Relaxed structures from a DFT study of these cases:
- N on O's site with added H near the interface of amorphous Al2O3 on bixbyite In2O3(001)
- N on O's site near the interface of amorphous Al2O3 on bixbyite In2O3(001)

They can include metastable forms and reference structures, such as a clean host or a free molecule. Learned potentials proposed many of the starting structures, and made any amorphous part.

A periodic cell (Al44In48NO137, charge +1), relaxed in r2SCAN:
230
Lattice="10.1571 0 0 0 10.1571 0 0 0 26.5713" pbc="T T T"
O 1.581 1.088 0.009
O 6.477 3.935 0.249
O 1.989 4.519 0.265
O 3.889 9.446 0.314
In 2.668 7.767 0.845
In 0.053 4.971 0.923
In 7.898 2.651 1.143
In 7.573 7.715 1.103
In 0.2 9.786 1.055
In 5.286 0.547 1.24
In 5.274 5.357 1.214
In 2.722 2.774 1.258
O 9.323 1.209 2.09
O 1.098 6.439 2.066
O 6.304 9.072 2.106
O 3.969 6.778 2.219
O 8.805 4.131 2.429
O 9.056 8.616 2.448
O 1.722 9.114 2.382
O 4.185 4.058 2.533
O 6.751 6.297 2.478
O 3.692 1.314 2.553
O 6.521 1.694 2.649
O 1.432 3.573 2.735
In 2.552 5.32 3.136
In 7.833 0.074 3.305
In 0.475 7.734 3.63
In 5.52 7.744 3.609
In 9.983 2.645 3.66
In 4.99 2.568 3.849
In 2.665 0.078 3.948
In 7.836 5.214 3.974
O 4.011 8.658 4.724
O 8.738 1.23 4.844
O 1.313 1.59 4.804
O 6.449 3.719 4.816
O 1.812 6.243 4.846
O 9.159 6.767 4.798
O 6.792 9.177 4.835
O 9.196 3.995 5.202
O 6.423 6.492 5.156
O 1.258 9.023 5.192
O 4.048 1.261 5.255
O 3.852 4.013 5.934
In 0.09 0.395 6.194
In 7.795 2.655 6.199
In 0.159 5.512 6.217
In 2.707 7.717 6.209
In 7.804 7.787 6.193
In 5.232 9.914 6.204
In 2.514 2.428 6.326
In 5.536 5.095 6.364
O 6.339 1.333 7.124
O 1.145 3.924 7.204
O 4.198 6.475 7.218
O 9.188 9.061 7.191
N 3.901 3.573 7.543
O 8.734 6.328 7.547
O 3.637 9.197 7.53
O 1.564 1.091 7.632
O 9.072 1.679 7.632
O 6.9 4.091 7.578
O 1.362 6.745 7.61
O 6.422 8.725 7.615
In 7.737 0.137 8.416
In 2.685 5.183 8.41
In 5.568 2.672 8.713
In 0.433 2.647 8.802
In 9.967 7.738 8.769
In 4.867 7.804 8.787
In 2.664 0.121 9.136
In 7.795 5.244 9.142
O 6.425 6.822 9.846
O 6.764 1.278 9.918
O 3.988 1.749 9.886
O 9.097 3.647 9.903
O 1.323 8.715 9.893
O 8.726 9.191 9.934
O 1.688 4.104 9.979
O 3.619 6.367 9.955
O 6.337 4.054 10.273
O 9.207 6.423 10.345
O 4.081 9.15 10.331
O 1.245 1.341 10.376
In 5.178 0.548 11.324
In 2.667 2.685 11.347
In 7.759 2.715 11.288
In 0.145 4.865 11.331
In 5.242 5.603 11.284
In 2.67 7.795 11.313
In 7.724 7.794 11.3
In 0.106 9.981 11.321
O 4.124 4.04 12.178
O 6.276 9.147 12.225
O 9.164 1.373 12.375
O 1.229 6.425 12.358
O 6.401 1.826 12.62
O 6.799 6.364 12.614
O 8.745 4.121 12.661
O 4.027 6.876 12.69
O 9.09 8.761 12.66
O 1.68 9.189 12.661
O 3.615 1.319 12.836
O 1.359 3.648 12.775
In 7.663 0.148 13.431
In 2.729 5.276 13.407
In 4.92 2.769 13.849
In 0.407 7.742 13.824
In 9.976 2.742 13.942
In 5.501 7.764 13.938
In 7.881 5.329 14.176
In 2.541 0.092 14.278
O 3.878 4.317 14.839
O 8.93 6.994 14.909
O 6.971 8.979 14.875
O 4.149 9.091 15.005
O 1.069 1.45 15.108
O 6.725 3.602 15.075
O 8.681 1.149 15.2
O 5.807 1.286 15.174
O 6.114 6.182 15.274
O 2.122 6.321 15.25
O 9.365 4.186 15.381
O 1.107 8.943 15.443
Al 7.259 2.035 15.786
Al 7.992 8.101 15.941
Al 4.765 0.211 16.066
Al 10.139 0.207 16.109
Al 6.008 4.75 16.247
O 3.345 1.23 16.306
Al 3.097 4.99 16.307
O 1.644 3.932 16.461
Al 1.722 7.367 16.669
Al 1.908 2.142 16.769
Al 0.085 4.811 16.767
O 9.124 9.087 16.92
O 4.638 4.112 17.167
O 0.185 6.541 17.255
O 7.039 7.649 17.349
O 7.465 4.898 17.377
O 5.639 10.003 17.519
O 0.607 1.127 17.555
O 7.33 2.115 17.551
O 3.04 6.264 17.601
O 1.442 8.589 17.992
Al 9.845 8.139 18.337
Al 8.021 3.521 18.424
O 9.792 3.996 18.389
Al 7.459 6.33 18.388
O 2.416 2.828 18.54
Al 5.868 8.451 18.469
Al 4.142 3.239 18.607
Al 6.528 0.886 18.703
O 4.189 8.236 18.951
O 5.941 6.51 19.235
Al 0.728 0.729 19.291
Al 3.806 6.429 19.3
Al 2.58 8.775 19.299
O 5.002 1.839 19.388
O 8.77 6.977 19.428
Al 1.093 3.605 19.489
O 6.829 9.442 19.562
O 9.733 9.528 19.626
O 6.91 3.94 19.712
O 4.199 4.593 19.723
O 2.425 0.295 19.791
O 7.701 1.472 20.03
O 2.194 7.269 20.117
O 0.271 2.194 20.223
Al 5.899 5.295 20.605
O 1.814 4.729 20.661
Al 8.218 9.883 20.65
Al 3.932 1.025 20.775
Al 6.5 2.581 20.916
O 4.379 6.358 21.207
Al 8.496 6.84 21.235
Al 1.546 6.333 21.442
O 3.094 2.442 21.545
Al 3.625 4.236 21.512
O 5.551 1.228 21.739
Al 9.318 2.301 21.656
O 7.251 5.734 21.698
O 5.444 3.94 21.791
O 7.844 8.424 21.784
O 3.737 9.495 21.781
O 9.149 0.559 22.038
O 9.995 6.186 21.96
O 7.786 2.997 22.097
Al 3.997 7.734 22.22
O 0.225 3.4 22.612
O 2.355 7.3 22.754
Al 1.915 2.815 22.946
O 1.477 0.951 22.965
Al 6.901 4.245 23.074
O 2.836 4.461 23.116
Al 2.932 0.001 23.195
Al 6.905 8.343 23.328
Al 10.151 0.057 23.393
Al 9.95 4.991 23.371
Al 5.708 1.209 23.483
O 5.199 7.771 23.534
O 0.114 8.542 23.912
O 6.874 10.048 23.988
O 4.085 0.937 24.134
O 8.409 4.725 24.119
O 6.156 2.745 24.185
O 6.086 5.396 24.159
O 7.934 7.425 24.398
O 0.883 5.826 24.525
Al 1.744 7.644 24.468
O 2.512 9.296 24.622
O 1.721 3.006 24.73
O 9.486 1.009 24.793
Al 4.848 6.388 24.918
Al 2.429 4.771 25.058
Al 7.484 5.856 25.192
Al 7.907 0.344 25.378
O 3.139 6.787 25.361
Al 9.441 7.794 25.362
Al 0.467 2.169 25.611
O 4.219 4.623 25.625
Al 3.21 0.446 25.741
Al 5.316 3.225 25.651
O 6.063 6.729 26.288
O 0.871 8.052 26.281
O 8.599 9.137 26.305
O 6.931 1.164 26.525
O 4.213 1.982 26.465
O 9.577 3.186 26.53
O 8.793 6.342 26.474

A periodic cell (Al44In48NO137, charge +3, net moment 2 μB), relaxed in r2SCAN:
230
Lattice="10.1571 0 0 0 10.1571 0 0 0 26.5713" pbc="T T T"
O 6.527 3.957 0.197
O 2.012 4.561 0.275
O 3.904 9.437 0.268
In 0.054 5.013 0.806
In 2.686 7.774 0.79
In 7.546 7.727 1.038
In 0.2 9.787 0.982
In 5.322 0.527 1.145
In 7.935 2.65 1.062
In 5.263 5.358 1.141
In 2.726 2.769 1.187
O 9.341 1.201 2.055
O 1.064 6.41 2.087
O 6.298 9.072 2.081
O 3.957 6.789 2.201
O 1.714 9.118 2.342
O 8.871 4.122 2.37
O 6.746 6.301 2.433
O 9.03 8.619 2.397
O 3.719 1.267 2.5
O 4.217 4.06 2.476
O 6.569 1.675 2.561
O 1.529 3.496 2.771
In 2.551 5.306 3.077
In 7.84 0.066 3.258
In 0.439 7.769 3.538
In 5.483 7.761 3.544
In 9.998 2.631 3.587
In 5.021 2.514 3.671
In 7.928 5.251 3.839
In 2.636 0.123 3.881
O 6.504 3.62 4.7
O 3.995 8.733 4.721
O 8.767 1.198 4.819
O 1.311 1.604 4.803
O 9.192 6.774 4.771
O 6.766 9.202 4.819
O 1.931 6.134 4.928
O 6.437 6.517 5.088
O 1.211 9.036 5.123
O 9.2 3.985 5.187
O 4.061 1.457 5.292
In 5.862 4.923 6.149
In 2.612 7.782 6.113
In 7.805 7.814 6.145
In 0.121 0.403 6.19
In 2.487 2.583 6.24
In 7.85 2.564 6.171
In 0.151 5.508 6.179
In 5.207 9.945 6.178
O 4.194 3.828 7.106
O 6.309 1.335 7.164
O 4.385 6.042 7.22
O 9.162 9.085 7.177
O 1.234 3.995 7.307
O 8.697 6.319 7.52
O 3.63 9.028 7.524
O 1.675 1.181 7.582
O 9.107 1.642 7.64
O 6.953 3.979 7.608
O 1.275 6.881 7.563
O 6.387 8.709 7.596
N 3.848 4.947 7.777
In 7.718 0.118 8.426
In 0.413 2.611 8.844
In 5.659 2.629 8.823
In 9.871 7.809 8.787
In 2.099 5.503 8.864
In 4.904 7.883 8.889
In 2.647 0.125 9.118
In 7.798 5.239 9.154
O 3.974 1.818 9.813
O 9.071 3.633 9.923
O 6.403 6.811 9.876
O 1.306 8.719 9.894
O 6.788 1.235 9.972
O 3.564 6.52 9.962
O 8.686 9.191 9.957
O 1.57 4.055 10.134
O 6.332 4.065 10.283
O 9.21 6.411 10.337
O 4.066 9.235 10.345
O 1.254 1.322 10.371
In 7.766 2.701 11.338
In 5.234 5.603 11.333
In 5.171 0.568 11.384
In 2.648 2.65 11.421
In 7.714 7.786 11.36
In 2.668 7.887 11.402
In 0.092 9.983 11.359
In 0.049 4.862 11.47
O 4.088 4.049 12.164
O 6.262 9.143 12.244
O 9.157 1.368 12.395
O 1.213 6.442 12.361
O 6.381 1.843 12.64
O 6.795 6.346 12.636
O 8.686 4.099 12.72
O 4.025 6.881 12.697
O 9.091 8.751 12.68
O 1.664 9.231 12.695
O 3.615 1.315 12.844
O 1.325 3.638 12.828
In 2.698 5.282 13.424
In 7.65 0.143 13.468
In 4.912 2.776 13.899
In 0.406 7.733 13.879
In 9.956 2.727 14.013
In 5.485 7.752 13.99
In 7.854 5.328 14.242
In 2.532 0.104 14.34
O 3.835 4.301 14.83
O 8.912 6.997 14.926
O 6.965 8.965 14.893
O 4.141 9.083 15.017
O 1.059 1.452 15.137
O 6.704 3.594 15.103
O 8.673 1.152 15.209
O 5.81 1.262 15.169
O 2.102 6.338 15.241
O 6.074 6.155 15.29
O 9.349 4.196 15.407
O 1.099 8.955 15.459
Al 7.246 2.027 15.807
Al 7.998 8.112 15.971
Al 4.769 0.199 16.081
Al 10.139 0.207 16.144
O 3.342 1.228 16.286
Al 6.016 4.744 16.299
Al 3.092 4.976 16.316
O 1.632 3.932 16.465
Al 1.73 7.355 16.697
Al 1.91 2.146 16.796
Al 0.078 4.81 16.797
O 9.123 9.094 16.944
O 4.622 4.096 17.16
O 0.184 6.542 17.264
O 7.479 4.89 17.392
O 7.04 7.632 17.354
O 5.644 9.989 17.524
O 0.609 1.13 17.576
O 7.324 2.111 17.558
O 3.038 6.258 17.594
O 1.449 8.591 17.996
Al 8.031 3.501 18.447
O 9.797 3.99 18.408
Al 7.476 6.323 18.403
Al 9.854 8.139 18.358
O 2.421 2.827 18.541
Al 5.874 8.435 18.484
Al 4.146 3.234 18.615
Al 6.528 0.877 18.71
O 4.191 8.225 18.951
O 5.954 6.513 19.243
Al 0.733 0.728 19.312
Al 3.8 6.423 19.301
Al 2.588 8.777 19.305
O 5.003 1.832 19.377
O 8.785 6.973 19.435
Al 1.101 3.601 19.503
O 6.834 9.438 19.567
O 9.744 9.524 19.639
O 6.91 3.943 19.713
O 4.204 4.595 19.715
O 2.433 0.299 19.792
O 7.71 1.476 20.016
O 2.194 7.264 20.108
O 0.284 2.194 20.241
Al 5.904 5.293 20.602
Al 8.223 9.883 20.648
O 1.824 4.724 20.674
Al 3.939 1.03 20.764
Al 6.511 2.579 20.911
O 4.377 6.342 21.206
Al 8.502 6.835 21.238
Al 1.54 6.331 21.429
O 3.108 2.449 21.546
Al 3.638 4.25 21.514
O 5.559 1.223 21.721
Al 9.336 2.301 21.67
O 7.251 5.736 21.704
O 5.452 3.937 21.785
O 7.856 8.421 21.775
O 3.744 9.486 21.764
O 9.152 0.558 22.035
O 9.998 6.176 21.962
O 7.802 3 22.086
Al 3.995 7.729 22.198
O 0.243 3.39 22.641
O 2.354 7.293 22.739
Al 1.942 2.818 22.947
O 1.488 0.952 22.961
Al 6.906 4.246 23.052
O 2.862 4.469 23.131
Al 2.937 10.148 23.172
Al 6.906 8.334 23.301
Al 0.012 0.043 23.367
Al 9.95 4.985 23.367
Al 5.712 1.201 23.46
O 5.197 7.765 23.517
O 0.118 8.528 23.891
O 6.874 10.036 23.959
O 4.091 0.924 24.115
O 8.409 4.715 24.113
O 6.166 2.735 24.159
O 6.072 5.375 24.153
O 7.927 7.409 24.375
Al 1.742 7.637 24.436
O 0.874 5.822 24.537
O 2.506 9.288 24.602
O 1.772 3.006 24.742
O 9.508 0.994 24.774
Al 4.856 6.417 24.875
Al 2.453 4.784 25.044
Al 7.476 5.838 25.169
Al 7.923 0.334 25.323
O 3.14 6.779 25.334
Al 9.438 7.778 25.322
Al 0.491 2.157 25.562
Al 5.342 3.24 25.615
Al 3.218 0.44 25.7
O 4.235 4.63 25.66
O 6.056 6.754 26.258
O 0.865 8.034 26.275
O 8.602 9.129 26.266
O 4.241 1.984 26.439
O 8.782 6.343 26.448
O 6.959 1.162 26.473
O 9.619 3.185 26.488
O 1.6 1.084 26.555

A periodic cell (Al44In48NO137, charge +2, net moment 1 μB), relaxed in r2SCAN:
230
Lattice="10.1571 0 0 0 10.1571 0 0 0 26.5713" pbc="T T T"
O 6.56 3.984 0.145
O 1.985 4.53 0.211
O 3.879 9.409 0.325
In 2.665 7.704 0.884
In 0.098 4.952 0.966
In 0.217 9.776 1.038
In 7.897 2.655 1.118
In 7.588 7.704 1.094
In 5.28 0.531 1.226
In 2.723 2.783 1.172
In 5.287 5.365 1.151
O 9.323 1.193 2.086
O 1.184 6.383 2.121
O 6.312 9.064 2.102
O 4.203 4.003 2.281
O 3.987 6.745 2.283
O 9.061 8.605 2.446
O 1.718 9.101 2.392
O 3.663 1.298 2.533
O 8.799 4.11 2.455
O 6.76 6.283 2.466
O 6.507 1.697 2.626
O 1.424 3.571 2.668
In 7.827 0.078 3.275
In 2.648 5.201 3.274
In 9.999 2.64 3.623
In 0.479 7.714 3.604
In 5.5 7.73 3.574
In 4.916 2.615 3.747
In 2.651 0.093 3.938
In 7.826 5.214 3.966
O 4.002 8.653 4.741
O 8.735 1.238 4.838
O 1.334 1.64 4.804
O 6.456 3.678 4.774
O 9.12 6.772 4.792
O 6.789 9.178 4.829
O 1.741 6.279 4.868
O 3.669 4.069 5.023
O 9.216 3.998 5.243
O 6.34 6.467 5.164
O 1.238 9.047 5.192
O 4.082 1.272 5.273
In 7.779 2.667 6.141
In 5.263 4.968 6.086
In 0.099 0.436 6.156
In 2.635 2.601 6.204
In 0.157 5.544 6.199
In 2.661 7.703 6.17
In 7.763 7.769 6.153
In 5.224 9.911 6.154
O 6.337 1.347 7.149
O 1.288 4.016 7.227
O 4.084 6.283 7.237
O 9.154 9.094 7.174
O 1.575 1.206 7.545
O 6.694 4.173 7.499
O 8.709 6.334 7.536
O 3.615 9.117 7.517
O 1.315 6.799 7.643
O 6.387 8.724 7.596
O 9.031 1.729 7.651
N 3.672 3.205 8.218
In 7.724 0.122 8.39
In 2.61 5.274 8.523
In 5.83 2.705 8.73
In 4.851 7.789 8.732
In 9.916 7.772 8.747
In 0.434 2.698 8.752
In 2.549 0.083 8.989
In 7.741 5.286 9.085
O 3.686 2.246 9.245
O 9.049 3.66 9.859
O 6.388 6.851 9.851
O 1.286 8.742 9.889
O 8.698 9.234 9.942
O 6.645 1.228 9.971
O 1.597 4.173 10.034
O 3.606 6.493 9.979
O 1.314 1.368 10.334
O 6.361 4.074 10.295
O 9.158 6.449 10.325
O 4.034 9.375 10.277
In 7.78 2.734 11.321
In 0.079 4.927 11.349
In 5.234 5.644 11.295
In 7.732 7.793 11.313
In 2.671 7.893 11.332
In 0.113 10.016 11.312
In 2.584 2.756 11.378
In 5.21 0.484 11.461
O 4.102 4.06 12.121
O 1.216 6.481 12.34
O 6.296 9.105 12.274
O 9.181 1.396 12.358
O 6.422 1.828 12.641
O 6.794 6.36 12.619
O 3.626 1.357 12.73
O 8.728 4.138 12.67
O 4.024 6.92 12.681
O 9.107 8.781 12.651
O 1.683 9.253 12.658
O 1.323 3.703 12.797
In 2.705 5.329 13.399
In 7.708 0.134 13.464
In 0.411 7.762 13.846
In 4.926 2.801 13.853
In 9.97 2.768 13.973
In 5.503 7.751 13.98
In 7.869 5.342 14.202
In 2.531 0.121 14.302
O 3.826 4.302 14.794
O 8.916 7.016 14.896
O 6.972 8.985 14.899
O 4.155 9.115 14.961
O 1.059 1.473 15.098
O 6.714 3.607 15.074
O 8.676 1.165 15.189
O 5.793 1.292 15.156
O 2.127 6.35 15.237
O 6.083 6.16 15.281
O 9.35 4.209 15.382
O 1.099 8.98 15.428
Al 7.243 2.036 15.785
Al 8.006 8.114 15.964
Al 4.77 0.207 16.062
Al 10.144 0.215 16.12
O 3.331 1.223 16.254
Al 6.034 4.747 16.289
Al 3.098 4.972 16.297
O 1.631 3.935 16.439
Al 1.732 7.334 16.702
Al 1.912 2.153 16.778
Al 0.072 4.803 16.785
O 9.133 9.1 16.928
O 4.629 4.091 17.135
O 0.177 6.537 17.243
O 7.055 7.628 17.348
O 7.489 4.885 17.386
O 7.317 2.109 17.538
O 5.64 9.98 17.508
O 0.616 1.13 17.552
O 3.03 6.239 17.593
O 1.45 8.581 17.984
Al 8.028 3.486 18.447
O 9.797 3.979 18.39
Al 7.487 6.319 18.403
Al 9.851 8.146 18.352
O 2.424 2.833 18.516
Al 5.874 8.42 18.481
Al 4.152 3.236 18.605
Al 6.521 0.871 18.7
O 4.184 8.213 18.931
O 5.966 6.515 19.235
Al 0.733 0.727 19.296
Al 3.781 6.417 19.312
Al 2.585 8.771 19.304
O 4.996 1.823 19.364
O 8.795 6.977 19.429
Al 1.104 3.599 19.494
O 6.831 9.434 19.559
O 9.739 9.53 19.623
O 6.9 3.938 19.7
O 4.209 4.594 19.706
O 2.431 0.295 19.773
O 7.704 1.476 19.997
O 2.184 7.259 20.105
O 0.28 2.19 20.22
O 1.833 4.729 20.644
Al 5.906 5.299 20.606
Al 8.219 9.88 20.654
Al 3.944 1.015 20.772
Al 6.511 2.579 20.913
O 4.382 6.358 21.19
Al 8.512 6.835 21.242
Al 1.556 6.324 21.448
O 3.102 2.436 21.528
Al 3.636 4.225 21.506
O 5.567 1.217 21.721
Al 9.34 2.298 21.666
O 7.264 5.729 21.689
O 5.451 3.936 21.779
O 7.859 8.417 21.784
O 3.741 9.487 21.759
O 9.152 0.556 22.031
O 10.006 6.173 21.952
O 7.804 2.998 22.074
Al 4.011 7.731 22.217
O 0.244 3.4 22.601
O 2.367 7.302 22.744
O 1.48 0.937 22.945
Al 1.926 2.804 22.94
Al 6.917 4.229 23.073
O 2.839 4.461 23.097
Al 2.93 10.141 23.181
Al 6.931 8.311 23.34
Al 10.154 0.044 23.392
Al 9.956 4.985 23.369
Al 5.72 1.179 23.47
O 5.215 7.757 23.522
O 0.118 8.533 23.917
O 6.89 10.022 23.984
O 4.096 0.908 24.112
O 8.424 4.689 24.119
O 6.103 5.382 24.148
O 6.171 2.721 24.153
O 7.951 7.375 24.404
O 0.888 5.836 24.503
Al 1.754 7.63 24.467
O 2.519 9.279 24.609
O 1.73 2.996 24.714
O 9.491 1.006 24.784
Al 4.864 6.38 24.895
Al 2.442 4.778 25.034
Al 7.495 5.793 25.222
O 3.152 6.765 25.343
Al 7.92 0.328 25.375
Al 9.455 7.756 25.364
Al 0.475 2.165 25.6
Al 5.344 3.215 25.622
O 4.235 4.601 25.599
Al 3.224 0.408 25.731
O 6.065 6.74 26.273
O 0.885 8.026 26.293
O 8.615 9.118 26.297
O 4.243 1.953 26.433
O 6.94 1.154 26.517
O 8.81 6.314 26.495
O 1.593 1.073 26.557
O 9.606 3.171 26.555

A periodic cell (Al44In48NO137, charge +1, net moment 2 μB), relaxed in r2SCAN:
230
Lattice="10.1571 0 0 0 10.1571 0 0 0 26.5713" pbc="T T T"
O 6.488 4.015 0.13
O 1.986 4.52 0.257
O 3.89 9.474 0.334
In 2.692 7.762 0.917
In 0.098 4.976 1.026
In 0.224 9.824 1.031
In 7.892 2.694 1.089
In 7.603 7.753 1.097
In 5.302 0.581 1.221
In 2.72 2.785 1.223
In 5.345 5.42 1.238
O 9.328 1.236 2.067
O 1.208 6.424 2.126
O 6.32 9.102 2.097
O 4.208 4.038 2.279
O 4.011 6.785 2.312
O 8.777 4.133 2.449
O 9.076 8.649 2.44
O 1.726 9.153 2.384
O 3.675 1.328 2.54
O 6.803 6.339 2.487
O 6.516 1.742 2.611
O 1.408 3.618 2.686
In 7.835 0.115 3.276
In 2.662 5.235 3.301
In 9.992 2.663 3.636
In 0.484 7.75 3.612
In 5.52 7.782 3.603
In 4.928 2.646 3.761
In 2.66 0.122 3.957
In 7.837 5.241 3.993
O 4.002 8.688 4.747
O 8.737 1.266 4.834
O 1.338 1.664 4.799
O 6.464 3.707 4.777
O 9.127 6.802 4.792
O 6.795 9.209 4.829
O 1.739 6.312 4.873
O 3.674 4.096 5.016
O 9.221 4.022 5.24
O 6.345 6.49 5.17
O 1.241 9.073 5.189
O 4.09 1.303 5.272
In 5.266 4.994 6.104
In 0.101 0.457 6.166
In 2.637 2.625 6.211
In 7.781 2.691 6.157
In 0.161 5.567 6.212
In 2.664 7.727 6.184
In 7.769 7.792 6.168
In 5.225 9.938 6.174
O 6.34 1.365 7.157
O 1.285 4.033 7.227
O 4.081 6.306 7.241
O 9.162 9.11 7.181
O 1.581 1.221 7.544
O 6.694 4.184 7.505
O 8.711 6.345 7.537
O 3.621 9.139 7.52
O 9.037 1.742 7.647
O 1.319 6.818 7.65
O 6.392 8.74 7.6
N 3.669 3.231 8.208
In 7.73 0.136 8.402
In 2.607 5.288 8.535
In 5.827 2.714 8.744
In 4.855 7.803 8.743
In 0.438 2.706 8.76
In 9.917 7.781 8.759
In 2.549 0.091 8.997
In 7.747 5.289 9.091
O 3.682 2.265 9.226
O 9.047 3.659 9.865
O 6.391 6.852 9.855
O 1.287 8.746 9.902
O 6.646 1.231 9.987
O 1.601 4.173 10.042
O 3.61 6.491 9.989
O 8.697 9.239 9.954
O 1.318 1.369 10.342
O 6.364 4.074 10.305
O 9.16 6.453 10.334
O 4.035 9.369 10.284
In 7.776 2.724 11.329
In 5.23 5.637 11.294
In 7.727 7.794 11.314
In 2.671 7.889 11.339
In 0.112 10.019 11.32
In 2.591 2.747 11.387
In 0.077 4.922 11.351
In 5.209 0.479 11.471
O 4.11 4.045 12.131
O 6.29 9.097 12.294
O 9.179 1.389 12.378
O 1.213 6.472 12.352
O 6.789 6.356 12.622
O 6.426 1.815 12.672
O 8.724 4.129 12.668
O 4.021 6.909 12.691
O 9.098 8.782 12.66
O 1.673 9.24 12.677
O 3.625 1.337 12.758
O 1.321 3.691 12.801
In 2.709 5.315 13.393
In 7.702 0.12 13.483
In 0.394 7.755 13.839
In 4.92 2.769 13.878
In 9.973 2.747 13.966
In 5.509 7.738 13.981
In 7.857 5.328 14.188
In 2.55 0.086 14.31
O 3.79 4.258 14.793
O 8.9 7.006 14.89
O 6.968 8.974 14.93
O 4.155 9.066 14.988
O 1.056 1.429 15.092
O 6.706 3.584 15.099
O 8.678 1.144 15.215
O 5.792 1.252 15.201
O 6.08 6.144 15.281
O 2.141 6.316 15.251
O 9.326 4.188 15.362
O 1.105 8.928 15.459
Al 7.24 2.013 15.8
Al 8.004 8.092 15.988
Al 4.781 0.142 16.098
Al 10.142 0.185 16.122
O 3.34 1.177 16.244
Al 6.04 4.746 16.298
Al 3.058 4.935 16.288
O 1.597 3.884 16.416
Al 1.919 2.108 16.743
Al 0.053 4.785 16.748
Al 1.688 7.311 16.692
O 9.141 9.078 16.951
O 4.623 4.087 17.111
O 0.122 6.519 17.209
O 7.478 4.875 17.411
O 7.069 7.597 17.378
O 0.638 1.092 17.546
O 7.298 2.067 17.558
O 2.865 6.127 17.642
O 5.579 9.895 17.587
O 1.476 8.517 18.033
O 9.775 3.94 18.336
Al 8.012 3.461 18.436
Al 7.601 6.318 18.426
Al 9.879 8.138 18.384
O 2.457 2.786 18.468
Al 4.178 3.205 18.567
Al 5.861 8.295 18.592
Al 6.516 0.813 18.721
O 4.149 8 18.987
Al 0.767 0.708 19.286
O 5.017 1.814 19.375
Al 1.107 3.589 19.374
Al 3.385 6.231 19.401
O 6.212 6.595 19.412
Al 2.607 8.721 19.37
O 8.915 6.952 19.462
O 6.824 9.409 19.606
O 9.754 9.537 19.623
O 6.936 3.915 19.727
O 4.298 4.571 19.656
O 2.469 0.276 19.768
O 7.729 1.454 20.025
O 0.315 2.193 20.181
O 1.9 4.864 20.288
O 2.11 7.317 20.296
Al 5.952 5.315 20.607
Al 8.244 9.837 20.663
Al 3.948 1.018 20.772
Al 6.504 2.568 20.917
O 4.299 6.266 21.218
Al 8.581 6.784 21.267
Al 3.698 4.249 21.425
O 3.116 2.481 21.51
Al 9.285 2.271 21.576
Al 1.673 6.168 21.645
O 5.554 1.222 21.727
O 7.32 5.678 21.742
O 5.458 3.944 21.791
O 7.91 8.373 21.797
O 3.754 9.495 21.766
O 9.178 0.54 22.018
O 10.065 6.114 22.008
O 7.776 2.951 22.102
Al 4.006 7.723 22.196
O 0.171 3.388 22.517
O 2.525 4.677 22.726
Al 1.852 2.854 22.82
O 1.507 0.971 22.932
O 2.413 7.355 22.858
Al 6.95 4.235 23.081
Al 2.949 10.153 23.195
Al 6.955 8.296 23.335
Al 0.023 0.074 23.39
Al 9.967 4.952 23.405
Al 5.747 1.186 23.472
O 5.234 7.742 23.49
O 0.127 8.567 23.937
O 6.916 10.022 23.971
O 4.124 0.922 24.117
O 6.183 2.729 24.159
O 8.442 4.666 24.168
O 6.133 5.388 24.164
O 7.963 7.373 24.423
Al 1.771 7.707 24.531
O 1.695 3.135 24.604
O 0.866 5.869 24.565
O 2.505 9.356 24.651
O 9.515 1.052 24.774
Al 4.848 6.368 24.881
Al 2.352 4.862 25.128
Al 7.503 5.797 25.245
O 4.134 4.595 25.325
Al 7.945 0.354 25.358
O 3.153 6.818 25.436
Al 9.466 7.767 25.371
Al 0.493 2.244 25.562
Al 5.288 3.273 25.566
Al 3.244 0.474 25.739
O 6.039 6.736 26.28
O 0.89 8.067 26.311
O 8.628 9.145 26.286
O 4.239 2.014 26.428
O 1.613 1.167 26.525
O 6.965 1.171 26.506
O 9.614 3.226 26.539
O 8.809 6.336 26.522
